Relaxed surfaces of Li3GaZn4Al2Si10S10 (C2/m)

Miller indices refer to the conventional cell with roughly a = 100.4 Å, b = 3.8 Å, c = 6.3 Å, beta = 94.2°. A slab's termination, or an adsorbate's site, needn't be the most stable one. Unless it was free, the lattice is the bulk crystal's, which may come from another functional.

A (401) slab (8 Al, 4 Ga, 12 Li, 40 S, 40 Si and 16 Zn atoms), relaxed in r2SCAN+rVV10 with the first 50 atoms held:
120
Lattice="3.7791 0 0 1.8895 52.7171 0 0 0 27.5323" pbc="T T F"
S 3.779 37.106 11.364
Ga 3.779 51.16 11.517
Li 3.779 16.079 11.639
Si 3.779 30.068 11.735
S 3.779 48.831 11.679
Si 3.779 27.733 11.802
Al 3.779 41.858 11.821
S 3.779 8.917 11.859
Zn 3.779 6.608 11.97
Si 3.779 20.659 11.952
S 1.89 40.644 12.265
Si 1.89 19.354 12.402
S 1.89 51.868 12.618
S 1.89 12.076 12.785
Si 1.89 30.883 12.826
Si 1.89 33.214 12.78
Zn 1.89 44.959 12.847
Zn 1.89 9.815 12.903
Si 1.89 23.835 13.004
S 1.89 2.814 13.122
S 3.779 43.636 13.301
Si 3.779 22.516 13.411
Li 3.779 1.458 13.473
Al 3.779 36.491 13.583
Si 3.779 34.072 13.842
Li 3.779 12.913 13.927
S 3.779 15.323 13.959
Si 3.779 27.018 14.041
Zn 3.779 48.119 13.957
S 3.779 5.943 14.2
S 1.89 46.774 14.285
Si 1.89 25.699 14.444
Zn 1.89 4.598 14.528
S 1.89 37.394 14.526
Si 1.89 18.645 14.644
Li 1.89 39.804 14.558
Al 1.89 16.227 14.902
Li 1.89 51.26 15.013
Si 1.89 30.201 15.075
S 1.89 9.081 15.185
S 3.779 49.903 15.363
Si 3.779 28.882 15.481
Zn 3.779 7.758 15.639
Zn 3.779 42.902 15.582
Si 3.779 19.503 15.705
Si 3.779 21.834 15.659
S 3.779 40.641 15.7
S 3.779 0.849 15.867
Si 3.779 33.363 16.084
S 3.779 12.073 16.221
Si 3.779 24.774 7.468
Si 3.779 29.421 7.712
Si 1.89 26.038 7.873
S 3.779 17.23 8.072
S 1.89 48.562 8.233
Si 1.89 28.241 8.405
Zn 3.779 49.786 8.499
Al 1.89 17.923 9.022
S 1.89 11.111 9.178
Si 1.89 20.387 9.279
S 3.779 51.852 9.379
Si 3.779 30.911 9.514
Si 3.779 23.91 9.65
S 3.779 42.36 9.638
Li 3.779 0.57 9.66
Si 3.779 21.597 9.707
Li 1.89 40.938 9.732
Si 1.89 32.204 9.794
Si 3.779 35.455 9.792
S 3.779 2.878 9.896
Zn 3.779 10.232 10.008
Zn 3.779 44.571 10.09
S 3.779 14.065 10.294
Zn 1.89 48.136 10.477
Al 1.89 12.889 10.645
Si 1.89 27.029 10.584
Si 1.89 34.315 10.588
S 1.89 45.69 10.589
Si 1.89 24.669 10.792
S 1.89 5.906 10.878
Ga 1.89 3.634 10.976
S 1.89 17.462 11.323
Li 1.89 38.156 12.067
Li 3.779 14.481 16.279
Al 1.89 10.86 16.53
S 1.89 43.885 16.489
Si 1.89 32.027 16.585
Zn 1.89 46.253 16.624
Si 1.89 24.653 16.677
S 1.89 3.936 16.845
Ga 1.89 1.58 16.939
Si 1.89 22.35 16.947
Li 1.89 36.711 16.988
S 1.89 15.386 17.133
Si 3.779 25.878 17.159
S 3.779 35.247 17.167
Si 1.89 17.608 17.414
Ga 3.779 49.169 17.531
Si 3.779 28.112 17.728
S 3.779 46.897 17.708
S 3.779 7.042 17.893
Al 3.779 39.903 17.865
Zn 3.779 4.611 18.046
Si 3.779 18.769 18.002
S 1.89 38.739 18.283
Zn 1.89 8.153 18.406
Zn 1.89 42.603 18.37
S 1.89 49.927 18.604
S 1.89 10.37 18.743
Li 3.779 11.735 18.694
Si 1.89 30.783 18.762
Li 1.89 52.224 18.84
Si 3.779 32.104 18.961
S 1.89 0.921 19.093
Si 1.89 28.487 19.083
S 3.779 41.752 19.242
Al 3.779 34.574 19.395
Zn 1.89 2.973 19.998
S 3.779 4.194 20.289
S 1.89 35.173 20.408
